Relaxed surfaces of AsSiPRh6 (Imm2)

Miller indices refer to the conventional cell with roughly a = 4.0 Å, b = 5.6 Å, c = 11.9 Å. A slab's termination, or an adsorbate's site, needn't be the most stable one. Unless it was free, the lattice is the bulk crystal's, which may come from another functional.

A (001) slab (2 As, 2 P, 12 Rh and 2 Si atoms), relaxed in RPBE with the first 6 atoms held:
18
Lattice="4.0086 0 0 0 5.6705 0 0 0 24.3395" pbc="T T F"
As 2.004 2.835 11.143
Rh 0 1.379 11.176
Rh 0 4.292 11.176
P 0 0 13.164
Rh 2.004 1.381 13.163
Rh 2.004 4.289 13.163
Rh 0 1.438 7.181
Rh 0 4.233 7.181
P 2.004 2.835 7.272
Si 0 0 9.126
Rh 2.004 1.404 9.133
Rh 2.004 4.266 9.133
Rh 0 1.411 15.097
Si 2.004 2.835 15.119
Rh 0 4.259 15.097
Rh 2.004 1.467 17.096
Rh 2.004 4.203 17.096
As 0 0 17.157

A (001) slab with N added as an adsorbate (4 As, 1 N, 4 P, 24 Rh and 4 Si atoms), relaxed in RPBE with the first 24 atoms held:
37
Lattice="4.0086 5.6705 0 -4.0086 5.6705 0 0 0 24.3395" pbc="T T F"
As 0 0 5.932
As 0 5.67 5.932
Rh -2.004 4.203 5.994
Rh 2.004 4.203 5.994
Rh -2.004 7.138 5.994
Rh 2.004 7.138 5.994
Rh 0 1.411 7.992
Si -2.004 2.835 7.971
Si 2.004 2.835 7.971
Rh 0 4.259 7.992
Rh 0 7.082 7.992
Rh 0 9.93 7.992
P 0 0 9.925
Rh -2.004 4.289 9.926
Rh 2.004 4.289 9.926
P 0 5.67 9.925
Rh -2.004 7.052 9.926
Rh 2.004 7.052 9.926
Rh 0 1.379 11.913
As -2.004 2.835 11.946
As 2.004 2.835 11.946
Rh 0 4.292 11.913
Rh 0 7.049 11.913
Rh 0 9.962 11.913
Si 0 5.671 13.879
Si 0 0 13.994
Rh -1.997 4.27 13.979
Rh 1.997 4.27 13.979
Rh -1.997 7.071 13.979
Rh 1.997 7.071 13.979
P -2.005 2.835 15.81
P 2.005 2.835 15.81
Rh 0 1.517 15.938
Rh 0 9.823 15.938
Rh 0 4.298 15.997
Rh 0 7.041 15.996
N 0 5.669 17.161

A (001) slab with N added as an adsorbate (4 As, 1 N, 4 P, 24 Rh and 4 Si atoms), relaxed in RPBE with the first 24 atoms held:
37
Lattice="4.0086 5.6705 0 -4.0086 5.6705 0 0 0 24.3395" pbc="T T F"
Rh 0 1.438 5.931
Rh 0 4.233 5.931
Rh 0 7.108 5.931
Rh 0 9.903 5.931
P -2.004 2.835 6.022
P 2.004 2.835 6.022
Si 0 0 7.876
Rh -2.004 4.266 7.883
Rh 2.004 4.266 7.883
Si 0 5.67 7.876
Rh -2.004 7.075 7.883
Rh 2.004 7.075 7.883
Rh 0 1.379 9.926
As -2.004 2.835 9.893
As 2.004 2.835 9.893
Rh 0 4.292 9.926
Rh 0 7.049 9.926
Rh 0 9.962 9.926
P 0 0 11.914
Rh -2.004 4.289 11.913
Rh 2.004 4.289 11.913
P 0 5.67 11.914
Rh -2.004 7.052 11.913
Rh 2.004 7.052 11.913
Si 2.004 2.835 13.811
Rh 0.01 1.419 13.867
Si -2.004 2.835 13.878
Rh 0.01 4.251 13.867
Rh -0.01 7.089 13.867
Rh -0.01 9.922 13.867
As 0 0 15.883
Rh -2.004 4.223 15.871
Rh 2.004 4.186 15.939
As 0 5.67 15.883
Rh 2.004 7.118 15.871
Rh -2.004 7.155 15.939
N 2.004 2.835 17.128

A (001) slab with O added as an adsorbate (4 As, 1 O, 4 P, 24 Rh and 4 Si atoms), relaxed in RPBE with the first 24 atoms held:
37
Lattice="4.0086 5.6705 0 -4.0086 5.6705 0 0 0 24.3395" pbc="T T F"
As 0 0 5.932
As 0 5.67 5.932
Rh -2.004 4.203 5.994
Rh 2.004 4.203 5.994
Rh -2.004 7.138 5.994
Rh 2.004 7.138 5.994
Rh 0 1.411 7.992
Si -2.004 2.835 7.971
Si 2.004 2.835 7.971
Rh 0 4.259 7.992
Rh 0 7.082 7.992
Rh 0 9.93 7.992
P 0 0 9.925
Rh -2.004 4.289 9.926
Rh 2.004 4.289 9.926
P 0 5.67 9.925
Rh -2.004 7.052 9.926
Rh 2.004 7.052 9.926
Rh 0 1.379 11.913
As -2.004 2.835 11.946
As 2.004 2.835 11.946
Rh 0 4.292 11.913
Rh 0 7.049 11.913
Rh 0 9.962 11.913
Rh 2.016 4.289 13.903
Rh -1.993 7.052 13.903
Rh -2.01 4.259 14.04
Si -3.995 5.685 13.953
Si 0.013 5.656 13.953
Rh 1.999 7.081 14.04
P 1.983 2.835 15.729
P 1.531 8.506 15.797
Rh 0.125 1.429 15.901
Rh 0.125 4.242 15.901
Rh -0.187 7.033 15.979
Rh -0.187 9.978 15.979
O -1.373 2.835 16.949

A (001) slab with O added as an adsorbate (4 As, 1 O, 4 P, 24 Rh and 4 Si atoms), relaxed in RPBE with the first 24 atoms held:
37
Lattice="4.0086 5.6705 0 -4.0086 5.6705 0 0 0 24.3395" pbc="T T F"
As 0 0 5.932
As 0 5.67 5.932
Rh -2.004 4.203 5.994
Rh 2.004 4.203 5.994
Rh -2.004 7.138 5.994
Rh 2.004 7.138 5.994
Rh 0 1.411 7.992
Si -2.004 2.835 7.971
Si 2.004 2.835 7.971
Rh 0 4.259 7.992
Rh 0 7.082 7.992
Rh 0 9.93 7.992
P 0 0 9.925
Rh -2.004 4.289 9.926
Rh 2.004 4.289 9.926
P 0 5.67 9.925
Rh -2.004 7.052 9.926
Rh 2.004 7.052 9.926
Rh 0 1.379 11.913
As -2.004 2.835 11.946
As 2.004 2.835 11.946
Rh 0 4.292 11.913
Rh 0 7.049 11.913
Rh 0 9.962 11.913
Si 0 5.671 13.896
Si 0 0 13.989
Rh -1.984 4.269 13.974
Rh 1.984 4.269 13.974
Rh -1.984 7.072 13.974
Rh 1.984 7.072 13.974
P -2.004 2.835 15.819
P 2.004 2.835 15.819
Rh 0 1.541 15.905
Rh 0 9.8 15.905
Rh 0 4.28 15.994
Rh 0 7.06 15.994
O 0 5.669 17.267

A (001) slab with O added as an adsorbate (4 As, 1 O, 4 P, 24 Rh and 4 Si atoms), relaxed in RPBE with the first 24 atoms held:
37
Lattice="4.0086 5.6705 0 -4.0086 5.6705 0 0 0 24.3395" pbc="T T F"
As 0 0 5.932
As 0 5.67 5.932
Rh -2.004 4.203 5.994
Rh 2.004 4.203 5.994
Rh -2.004 7.138 5.994
Rh 2.004 7.138 5.994
Rh 0 1.411 7.992
Si -2.004 2.835 7.971
Si 2.004 2.835 7.971
Rh 0 4.259 7.992
Rh 0 7.082 7.992
Rh 0 9.93 7.992
P 0 0 9.925
Rh -2.004 4.289 9.926
Rh 2.004 4.289 9.926
P 0 5.67 9.925
Rh -2.004 7.052 9.926
Rh 2.004 7.052 9.926
Rh 0 1.379 11.913
As -2.004 2.835 11.946
As 2.004 2.835 11.946
Rh 0 4.292 11.913
Rh 0 7.049 11.913
Rh 0 9.962 11.913
Rh 2.004 4.281 13.938
Rh -2.004 7.071 13.945
Si -0.004 0.005 13.963
Rh -2.004 4.247 14.001
Si 0.004 5.676 13.963
Rh 2.004 7.076 13.95
P 2.004 2.861 15.767
Rh -0.009 1.482 15.902
Rh 0.085 4.28 15.921
Rh 0.009 7.152 15.902
P 2.004 8.485 15.878
Rh -0.085 9.95 15.921
O -2.004 3.794 17.144

A (001) slab (4 As, 4 P, 24 Rh and 4 Si atoms), relaxed in RPBE with the first 24 atoms held:
36
Lattice="4.0086 5.6705 0 -4.0086 5.6705 0 0 0 24.3395" pbc="T T F"
As 0 0 5.932
As 0 5.67 5.932
Rh -2.004 4.203 5.994
Rh 2.004 4.203 5.994
Rh -2.004 7.138 5.994
Rh 2.004 7.138 5.994
Rh 0 1.411 7.992
Si -2.004 2.835 7.971
Si 2.004 2.835 7.971
Rh 0 4.259 7.992
Rh 0 7.082 7.992
Rh 0 9.93 7.992
P 0 0 9.925
Rh -2.004 4.289 9.926
Rh 2.004 4.289 9.926
P 0 5.67 9.925
Rh -2.004 7.052 9.926
Rh 2.004 7.052 9.926
Rh 0 1.379 11.913
As -2.004 2.835 11.946
As 2.004 2.835 11.946
Rh 0 4.292 11.913
Rh 0 7.049 11.913
Rh 0 9.962 11.913
Rh -2.006 4.266 13.957
Rh 2.003 4.266 13.955
Si -0.002 5.67 13.962
Si 4.007 5.671 13.962
Rh -2.006 7.075 13.955
Rh 2.002 7.075 13.957
P 2 2.835 15.817
P 1.999 8.506 15.818
Rh -0.002 1.436 15.908
Rh -0.002 4.234 15.908
Rh -0.004 7.107 15.909
Rh -0.004 9.905 15.909
